Relaxed structures from a DFT study of B on C's site next to interstitial O in SiC (P63mc); 4H polytype, on the C site with 4 Si at 1.89 Å

They can include metastable forms, forms that only their symmetry keeps from distorting, and reference structures, such as a clean host or a free molecule. Many lattices were held, and may come from another functional. Learned potentials proposed many of the starting structures, and made any amorphous part.

A supercell with the defect (1 B, 79 C, 1 O and 80 Si atoms, charge -1), relaxed in r2SCAN:
161
Lattice="-6.1558 10.6622 0 7.6948 -2.6655 -10.0772 -12.3116 -5.3311 0" pbc="T T T"
Si 1.559 -2.655 -10.07
Si 0.012 0.024 -10.072
Si 3.078 0.006 -10.074
Si -4.617 2.669 -10.076
Si 1.543 2.674 -10.073
Si -3.044 5.33 -10.067
Si 0.009 5.326 -10.075
Si 0.093 -5.318 -9.994
Si -1.482 -2.596 -9.997
C -3.061 -5.322 -8.256
C -6.157 -5.331 -8.192
C -7.688 -2.66 -8.198
C -4.614 -2.665 -8.191
C 1.544 -2.662 -8.181
C 4.619 -2.666 -8.189
C -9.224 0.006 -8.198
C -6.153 0.003 -8.188
C -3.08 0.001 -8.189
C -0.001 0.003 -8.188
C 3.077 0 -8.191
C -10.772 2.665 -8.193
C -7.692 2.67 -8.191
C -4.617 2.667 -8.186
C -1.547 2.667 -8.194
C 1.539 2.67 -8.186
C -3.066 5.328 -8.177
C 0.001 5.331 -8.191
C -1.528 -2.632 -8.134
C -6.116 5.323 -8.13
Si -4.596 -6.208 -7.59
Si -6.153 -3.555 -7.562
Si -3.073 -3.565 -7.577
Si -7.692 -0.886 -7.562
Si -4.617 -0.892 -7.559
Si 1.538 -0.882 -7.552
Si 4.619 -0.888 -7.558
Si -9.232 1.782 -7.562
Si -6.159 1.781 -7.558
Si -3.087 1.774 -7.559
Si -0.013 1.775 -7.564
Si 3.089 1.778 -7.566
Si -1.531 4.44 -7.55
Si -7.698 4.454 -7.575
Si 1.547 4.456 -7.565
Si -3.073 7.108 -7.552
Si 0.003 7.11 -7.558
Si 0.008 -3.549 -7.537
Si -1.544 -0.872 -7.533
Si -4.598 4.434 -7.527
C -7.701 -6.222 -5.665
C -9.215 -3.554 -5.689
C -6.158 -3.554 -5.664
C -3.083 -3.566 -5.675
C -10.764 -0.869 -5.688
C -7.692 -0.885 -5.666
C -4.625 -0.894 -5.663
C -1.56 -0.894 -5.654
C 1.531 -0.885 -5.657
C -12.317 1.773 -5.665
C -9.236 1.778 -5.664
C -6.167 1.778 -5.663
C -3.105 1.767 -5.671
C -0.043 1.755 -5.692
C -10.776 4.44 -5.676
C -7.699 4.448 -5.671
C -1.54 4.436 -5.657
C -3.081 7.106 -5.658
C -4.611 4.436 -5.641
C -6.154 7.11 -5.649
Si 1.521 2.657 -5.098
Si -9.237 -5.321 -5.035
Si -6.161 -5.333 -5.044
Si -7.696 -2.657 -5.038
Si -4.614 -2.673 -5.047
Si -1.551 -2.677 -5.04
Si -12.305 -0.009 -5.034
Si -9.227 -0.003 -5.038
Si -6.158 0.001 -5.037
Si -3.092 -0.005 -5.033
Si -0.025 -0.014 -5.037
Si -10.779 2.661 -5.043
Si -7.702 2.674 -5.046
Si -4.632 2.66 -5.03
Si -1.569 2.652 -5.042
Si -9.242 5.325 -5.045
Si -6.158 5.33 -5.037
Si -3.074 5.328 -5.027
Si -4.617 8 -5.03
Si -1.54 7.996 -5.039
B -11.102 -2.857 -3.24
C -4.591 -2.68 -3.158
C -0.106 -0.135 -3.166
C -1.712 2.637 -3.17
C -13.857 2.661 -3.152
C -7.703 2.697 -3.156
C -9.251 5.311 -3.153
C -7.721 7.943 -3.153
C -9.234 -5.351 -3.149
C -7.624 -2.645 -3.143
C -12.331 0.006 -3.148
C -6.151 0.005 -3.142
C -3.105 -0.019 -3.146
C -9.181 0.052 -3.145
C -10.785 2.647 -3.149
C -4.677 2.663 -3.144
C -12.326 5.331 -3.149
C -6.163 5.334 -3.148
C -3.089 5.331 -3.142
C -4.62 7.989 -3.145
Si -10.887 -4.616 -2.554
Si -12.521 -1.794 -2.554
Si -7.714 -4.428 -2.503
Si -6.087 -1.78 -2.514
Si -3.07 -1.793 -2.519
Si -13.852 0.893 -2.518
Si -10.771 0.86 -2.503
Si -7.664 0.949 -2.515
Si -4.622 0.89 -2.513
Si -1.569 0.868 -2.526
Si -15.385 3.55 -2.519
Si -12.319 3.549 -2.522
Si -9.253 3.545 -2.52
Si -3.156 3.549 -2.517
Si -6.178 3.568 -2.515
Si -10.779 6.209 -2.521
Si -7.715 6.193 -2.519
Si -4.62 6.221 -2.518
Si -6.196 8.817 -2.52
Si -8.872 -1.568 -2.309
O -10.244 -2.35 -2.208
C -10.774 -4.473 -0.647
C -12.34 -1.766 -0.646
C -6.093 -1.77 -0.613
C -13.845 0.895 -0.625
C -10.751 0.879 -0.607
C -7.657 0.934 -0.618
C -4.604 0.895 -0.62
C -1.535 0.889 -0.628
C -15.379 3.557 -0.626
C -12.309 3.555 -0.624
C -9.235 3.554 -0.624
C -6.151 3.571 -0.621
C -3.088 3.557 -0.623
C -13.845 6.242 -0.606
C -10.77 6.221 -0.625
C -7.697 6.213 -0.623
C -4.613 6.225 -0.624
C -9.213 8.884 -0.624
C -6.155 8.873 -0.625
C -9.014 -1.653 -0.431
Si -10.692 -2.619 -0.184
Si -12.302 -5.329 -0.006
Si -13.845 -2.661 -0.004
Si -15.384 0.003 -0.006
Si -12.309 -0.011 -0.006
Si -3.066 0.002 -0.001
Si -16.92 2.671 -0.006
Si -13.848 2.666 -0.001
Si -10.772 2.662 0.001
Si -15.395 5.34 -0.006
Si -9.237 5.329 -0.001
